Relaxed structures: R-3c CaCO3(10-14) on R-3m KNdS2(10-11)

3 cells of CaCO3(10-14) on 4 of KNdS2(10-11), with [3-2-1-1] along [2-31-1]; the film is strained by +3.2% and −1.1% in the plane and +0.4% along its normal. The learned potential PET-MAD placed the film on the substrate, for up to three pairs of terminations. DFT then relaxed up to 6 Å on each side of the interface, with the rest of the substrate held and the rest of the film rigid, and the same atoms of each slab alone.

The interface (36 C, 36 Ca, 24 K, 24 Nd, 108 O and 48 S atoms), relaxed in r2SCAN+rVV10:
276
Lattice="-6.2582 -7.388 0 10.4303 -7.388 0 0 0 53.76" pbc="T T F"
K 6.218 -10.776 7.305
K 4.131 -3.388 7.305
S -0.053 -8.707 8.135
S 8.291 -8.707 8.135
S -4.125 -8.617 8.073
S 4.219 -8.617 8.073
Nd 4.15 -14.629 9.103
Nd 2.064 -7.241 9.103
Nd -2.07 -7.13 9.162
Nd 6.275 -7.13 9.162
S -4.203 -5.289 9.933
S 4.141 -5.289 9.933
S 2.116 -12.735 9.996
S 0.03 -5.347 9.996
K 0.032 -10.451 10.807
K 4.14 -10.433 10.782
K -2.054 -3.063 10.807
K 2.054 -3.045 10.782
S -2.098 -8.164 11.766
S 2.098 -8.171 11.754
S 6.246 -8.164 11.766
S 0.012 -0.783 11.754
Nd 0.007 -6.362 12.671
Nd 8.351 -6.362 12.671
Nd -4.176 -6.345 12.664
Nd 4.169 -6.345 12.664
S 4.172 -12.019 13.665
S -2.086 -4.631 13.665
S 2.086 -4.631 13.665
S 6.258 -4.631 13.665
K -2.086 -9.744 14.509
K 2.086 -9.744 14.509
K 6.258 -9.744 14.509
K 0 -2.356 14.509
S -4.172 -7.469 15.354
S 0 -7.469 15.354
S 4.172 -7.469 15.354
S 8.344 -7.469 15.354
Nd 4.172 -13.144 16.292
Nd -2.086 -5.756 16.292
Nd 2.086 -5.756 16.292
Nd 6.258 -5.755 16.292
S 2.086 -11.43 17.23
S 6.258 -11.43 17.23
S 0 -4.042 17.23
S 4.172 -4.042 17.23
K 0 -9.155 18.074
K 4.172 -9.155 18.074
K 8.344 -9.155 18.074
K 2.086 -1.767 18.074
S 4.172 -14.268 18.919
S -2.086 -6.88 18.919
S 2.086 -6.88 18.919
S 6.258 -6.88 18.919
Nd 2.086 -12.555 19.857
Nd -4.172 -5.167 19.857
Nd 0 -5.167 19.857
Nd 4.172 -5.167 19.857
S 0 -10.841 20.794
S 4.172 -10.841 20.794
S -2.086 -3.453 20.794
S 2.086 -3.453 20.794
K -2.086 -8.566 21.639
K 2.086 -8.566 21.639
K 6.258 -8.566 21.639
K 0 -1.178 21.639
S -4.172 -6.291 22.484
S 0 -6.291 22.484
S 4.172 -6.291 22.484
S 8.344 -6.291 22.484
Nd 4.188 -11.982 23.433
Nd -2.08 -4.575 23.429
Nd 2.087 -4.577 23.443
Nd 6.255 -4.576 23.415
S -2.077 -10.203 24.349
S 0.001 -2.828 24.273
S 2.101 -10.306 24.398
S 6.262 -10.31 24.443
K -4.133 -7.896 25.017
K 8.35 -7.974 25.168
K 0.147 -7.978 25.295
K 4.068 -7.989 25.255
S 4.226 -13.191 26.013
S 6.138 -5.671 25.985
S -1.935 -5.653 26.076
S 2.065 -5.555 26.226
Nd 2.145 -11.554 26.954
Nd 6.282 -11.535 27.035
Nd 0.012 -3.658 26.956
Nd 4.063 -3.735 26.993
S 2.01 -1.85 27.606
S 8.196 -9.633 27.843
S 0.133 -10.005 27.944
S 4.194 -9.886 27.86
K 6.11 -7.524 28.191
K -1.658 -7.56 28.45
O 2.234 -12.622 29.366
O -3.851 -5.505 29.414
O 0.055 -4.311 29.382
O 3.706 -3.653 29.531
Ca -4.755 -7.806 30.046
C 3.086 -13.128 30.198
O 9.652 -6.988 30.183
O 0.267 -8.071 30.258
C 0.535 -3.566 30.316
C -2.275 -10.142 30.431
C -3.381 -4.759 30.36
Ca 0.601 -11.23 30.482
Ca 8.402 -9.066 30.511
O -2.774 -8.985 30.452
O 4.453 -7.695 30.478
O 0.238 -2.333 30.457
O 6.615 -10.957 30.569
Ca 4.314 -10.106 30.55
O 5.663 -5.865 30.594
C 5.56 -7.134 30.777
C 1.37 -8.205 30.856
Ca 3.34 -5.5 30.856
O 1.997 -9.321 30.979
O 3.635 -12.347 31.078
Ca -0.281 -6.004 31.09
O -2.434 -5.222 31.133
O 6.559 -7.822 31.221
O 1.258 -4.155 31.217
O -1.452 -10.521 31.375
O 1.861 -7.148 31.474
O -4.609 -7.245 32.477
O 1.04 -12.16 32.675
O -1.642 -2.466 32.724
O 4.411 -9.661 32.826
O -0.586 -7.382 32.98
O 2.992 -4.798 33.028
Ca 4.166 -13.151 33.348
O 8.91 -7.682 33.262
C -3.758 -7.624 33.372
O 4.392 -6.462 33.417
C -1.145 -1.515 33.436
C 1.562 -11.342 33.516
C 5.392 -10.061 33.547
Ca -1.179 -9.579 33.492
O -3.44 -8.867 33.496
Ca 2.695 -8.273 33.453
Ca 6.688 -6.98 33.474
O -0.217 -5.255 33.45
Ca -2.546 -4.572 33.462
Ca 1.316 -3.312 33.46
O 5.679 -11.32 33.576
O 1.158 -10.12 33.584
C 0.077 -6.514 33.643
C 4.046 -5.228 33.602
O 6.086 -9.218 34.23
O -3.236 -6.749 34.167
O 2.514 -11.747 34.289
O 4.764 -4.428 34.3
O -0.236 -1.791 34.302
O 1.049 -6.852 34.394
O 4.673 -13.68 35.698
O 3.282 -8.755 35.698
O -0.977 -8.719 35.677
O 6.672 -6.257 35.677
O -2.367 -3.794 35.677
O 1.891 -3.829 35.698
C 5.204 -12.849 36.516
O 4.815 -11.623 36.536
Ca 2.578 -10.989 36.499
O 0.341 -10.359 36.467
Ca 6.402 -9.758 36.502
C -0.048 -9.127 36.485
C 3.813 -7.924 36.516
O 7.99 -7.896 36.467
Ca -2.637 -7.296 36.502
O 3.424 -6.698 36.536
C 7.601 -6.664 36.485
Ca 1.188 -6.064 36.499
O -1.049 -5.434 36.467
Ca 5.011 -4.833 36.502
C -1.439 -4.201 36.485
C 2.423 -2.999 36.516
O 2.033 -1.772 36.536
Ca -0.203 -1.139 36.499
O 0.484 -8.293 37.311
O 4.742 -8.326 37.32
O -4.297 -5.864 37.32
O 8.133 -5.83 37.311
O -0.906 -3.368 37.311
O 3.352 -3.401 37.32
O 6.94 -10.264 38.727
O 2.681 -10.228 38.705
O -2.1 -7.801 38.727
O 1.291 -5.303 38.705
O 5.549 -5.338 38.727
O -0.1 -0.378 38.705
O 3.999 -11.868 39.495
C 3.61 -10.635 39.514
C 7.471 -9.433 39.544
Ca 1.021 -8.805 39.53
Ca 4.846 -7.573 39.527
C -1.568 -6.97 39.544
O 2.609 -6.943 39.495
Ca 8.669 -6.342 39.53
C 2.219 -5.71 39.514
Ca -4.194 -5.11 39.527
C 6.081 -4.507 39.544
Ca -0.37 -3.879 39.53
Ca 3.455 -2.648 39.527
O 1.218 -2.017 39.495
C 0.828 -0.785 39.514
O -0.567 -10.669 39.564
O 7.082 -8.207 39.564
O -1.958 -5.744 39.564
O 0.751 -12.298 40.348
O 4.142 -9.802 40.339
O -0.639 -7.373 40.348
O -4.897 -7.339 40.339
O 2.752 -4.876 40.339
O -2.03 -2.447 40.348
O 6.303 -11.766 41.758
O 1.447 -9.354 41.797
O -2.736 -9.303 41.758
O 9.096 -6.891 41.797
O 4.913 -6.841 41.758
O 0.056 -4.429 41.797
C 3.415 -13.411 42.547
O 3.063 -12.175 42.516
Ca 0.786 -11.564 42.55
C -1.808 -9.716 42.547
Ca 8.435 -9.102 42.55
C 2.024 -8.485 42.547
C 5.841 -7.253 42.547
O 1.672 -7.25 42.516
Ca -0.605 -6.639 42.55
C -3.199 -4.79 42.547
C 0.634 -3.56 42.547
O 0.281 -2.324 42.516
Ca 4.621 -10.349 42.578
O 6.159 -8.498 42.567
Ca -4.418 -7.886 42.578
O -2.88 -6.035 42.567
Ca 3.231 -5.423 42.578
O 4.769 -3.572 42.567
O 4.364 -13.783 43.337
O -1.202 -8.87 43.309
O 2.973 -8.858 43.337
O 6.447 -6.408 43.309
O -2.593 -3.945 43.309
O 1.582 -3.932 43.337
O 0.851 -11.004 44.766
O 5.004 -10.802 44.836
O 8.5 -8.542 44.766
O -4.036 -8.339 44.836
O -0.539 -6.079 44.766
O 3.613 -5.876 44.836
Ca 4.56 -13.083 45.512
Ca -0.636 -9.353 45.504
Ca 3.17 -8.157 45.512
Ca 7.013 -6.891 45.504
Ca -2.027 -4.428 45.504
Ca 1.779 -3.232 45.512
C 1.85 -11.194 45.582
C 5.733 -10.037 45.605
C -3.306 -7.574 45.605
C 0.459 -6.269 45.582
C 4.343 -5.111 45.605
C -0.932 -1.344 45.582
O 2.313 -12.401 45.704
O 5.452 -8.768 45.667
O 0.922 -7.475 45.704
O -3.588 -6.306 45.667
O 4.061 -3.843 45.667
O -0.468 -2.55 45.704
O 2.315 -10.212 46.233
O 9.964 -7.749 46.233
O 0.924 -5.287 46.233
O 6.678 -10.542 46.277
O -2.361 -8.079 46.277
O 5.288 -5.617 46.277

The strained slab of R-3c CaCO3(10-14) alone (36 C, 36 Ca and 108 O atoms), relaxed in r2SCAN+rVV10:
180
Lattice="-6.2582 -7.388 0 10.4303 -7.388 0 0 0 30.24" pbc="T T F"
O 2.154 -12.853 6.877
O 5.123 -8.264 6.917
O 0.761 -7.926 6.875
O -3.917 -5.801 6.92
O 3.732 -3.34 6.92
O -0.629 -3.002 6.875
O 6.518 -10.998 7.441
O -2.521 -8.535 7.441
O 5.128 -6.074 7.442
C 3.097 -13.357 7.55
O 1.989 -9.701 7.487
C 1.706 -8.431 7.548
O 9.637 -7.239 7.485
O 0.598 -4.774 7.486
C 0.317 -3.507 7.547
Ca 0.425 -11.581 7.64
Ca 4.271 -10.319 7.631
C -2.06 -9.743 7.567
Ca 8.074 -9.118 7.642
Ca -4.769 -7.857 7.631
C 5.589 -7.281 7.567
Ca -0.966 -6.654 7.641
Ca 2.88 -5.395 7.632
C -3.45 -4.818 7.569
O 3.824 -12.586 8.318
O 2.433 -7.663 8.317
O 1.042 -2.737 8.317
O -1.059 -9.933 8.382
O 6.59 -7.469 8.382
O -2.451 -5.007 8.382
O 0.978 -12.06 9.836
O 4.461 -9.613 9.803
O -4.58 -7.151 9.803
O -0.412 -7.134 9.837
O 3.07 -4.688 9.804
O -1.801 -2.21 9.838
Ca 4.208 -13.047 10.567
C 1.593 -11.218 10.598
O 5.767 -11.218 10.632
O 1.279 -9.97 10.58
C 5.41 -9.982 10.598
Ca -0.999 -9.37 10.593
O -3.274 -8.753 10.632
C 9.241 -8.753 10.598
Ca 2.817 -8.122 10.566
C -3.631 -7.519 10.597
O 8.927 -7.506 10.58
Ca 6.65 -6.907 10.593
C 0.2 -6.291 10.596
O 4.375 -6.292 10.632
C 4.019 -5.057 10.598
O -0.111 -5.045 10.58
Ca -2.389 -4.446 10.593
Ca 1.426 -3.196 10.566
O 5.982 -9.109 11.347
O -3.057 -6.648 11.347
O 4.591 -4.183 11.347
O 2.523 -11.634 11.382
O 1.133 -6.709 11.382
O -0.26 -1.784 11.382
O 4.686 -13.581 12.803
O 3.296 -8.655 12.803
O -0.963 -8.62 12.782
O 6.686 -6.157 12.782
O -2.354 -3.695 12.782
O 1.905 -3.73 12.803
C 5.218 -12.75 13.621
O 4.829 -11.524 13.641
Ca 2.592 -10.89 13.604
O 0.355 -10.26 13.572
Ca 6.416 -9.659 13.607
C -0.034 -9.027 13.591
C 3.827 -7.825 13.621
O 8.004 -7.797 13.572
Ca -2.623 -7.196 13.607
O 3.438 -6.598 13.641
C 7.614 -6.565 13.591
Ca 1.201 -5.965 13.604
O -1.035 -5.335 13.572
Ca 5.025 -4.734 13.607
C -1.425 -4.102 13.591
C 2.437 -2.899 13.621
O 2.047 -1.673 13.641
Ca -0.189 -1.04 13.604
O 1.889 -13.119 14.416
O 0.498 -8.194 14.416
O 4.756 -8.227 14.425
O -4.283 -5.765 14.425
O -0.893 -3.268 14.416
O 3.365 -3.302 14.425
O 6.954 -10.164 15.832
O 2.695 -10.129 15.81
O -2.086 -7.702 15.832
O 1.304 -5.204 15.81
O 5.563 -5.239 15.832
O -0.086 -0.278 15.81
O 4.013 -11.769 16.601
C 3.624 -10.536 16.619
C 7.485 -9.334 16.649
Ca 1.034 -8.705 16.636
Ca 4.859 -7.474 16.633
C -1.554 -6.871 16.649
O 2.622 -6.843 16.601
Ca 8.683 -6.243 16.636
C 2.233 -5.611 16.619
Ca -4.18 -5.011 16.633
C 6.095 -4.408 16.649
Ca -0.356 -3.78 16.636
Ca 3.469 -2.548 16.633
O 1.232 -1.918 16.601
C 0.842 -0.685 16.619
O -0.553 -10.57 16.669
O 7.096 -8.107 16.669
O -1.944 -5.645 16.669
O 4.156 -9.703 17.444
O -4.883 -7.24 17.444
O 2.765 -4.777 17.444
O 0.765 -12.199 17.453
O 8.414 -9.736 17.453
O -0.626 -7.274 17.453
O 6.317 -11.667 18.863
O 1.461 -9.255 18.902
O -2.722 -9.204 18.863
O 9.109 -6.792 18.902
O 4.926 -6.741 18.863
O 0.07 -4.33 18.902
O 3.077 -12.076 19.621
O 1.686 -7.151 19.621
O 0.295 -2.225 19.621
C 3.429 -13.311 19.652
Ca 0.8 -11.465 19.655
Ca 4.635 -10.25 19.684
C -1.794 -9.617 19.652
Ca 8.449 -9.002 19.655
C 2.038 -8.386 19.652
O 6.173 -8.398 19.672
Ca -4.404 -7.787 19.684
C 5.855 -7.154 19.652
Ca -0.591 -6.54 19.655
O -2.867 -5.936 19.672
Ca 3.244 -5.324 19.684
C -3.185 -4.691 19.652
C 0.647 -3.461 19.652
O 4.782 -3.473 19.672
O 4.377 -13.684 20.442
O -1.188 -8.771 20.414
O 2.987 -8.758 20.442
O 6.461 -6.309 20.414
O -2.579 -3.846 20.414
O 1.596 -3.833 20.442
O 0.865 -10.905 21.871
O 5.017 -10.702 21.941
O 8.514 -8.442 21.871
O -4.022 -8.24 21.941
O -0.526 -5.98 21.871
O 3.627 -5.777 21.941
Ca 4.574 -12.983 22.617
Ca -0.622 -9.254 22.609
Ca 3.183 -8.058 22.617
Ca 7.026 -6.791 22.609
Ca -2.013 -4.329 22.609
Ca 1.793 -3.133 22.617
C 1.863 -11.095 22.687
C 5.747 -9.938 22.71
C -3.292 -7.475 22.71
C 0.473 -6.17 22.687
C 4.356 -5.012 22.71
C -0.918 -1.244 22.687
O 2.327 -12.302 22.809
O 5.466 -8.669 22.772
O 0.936 -7.376 22.809
O -3.574 -6.207 22.772
O 4.075 -3.744 22.772
O -0.455 -2.451 22.809
O 2.329 -10.113 23.338
O 9.978 -7.65 23.338
O 0.938 -5.187 23.338
O 6.692 -10.443 23.382
O -2.347 -7.98 23.382
O 5.301 -5.518 23.382
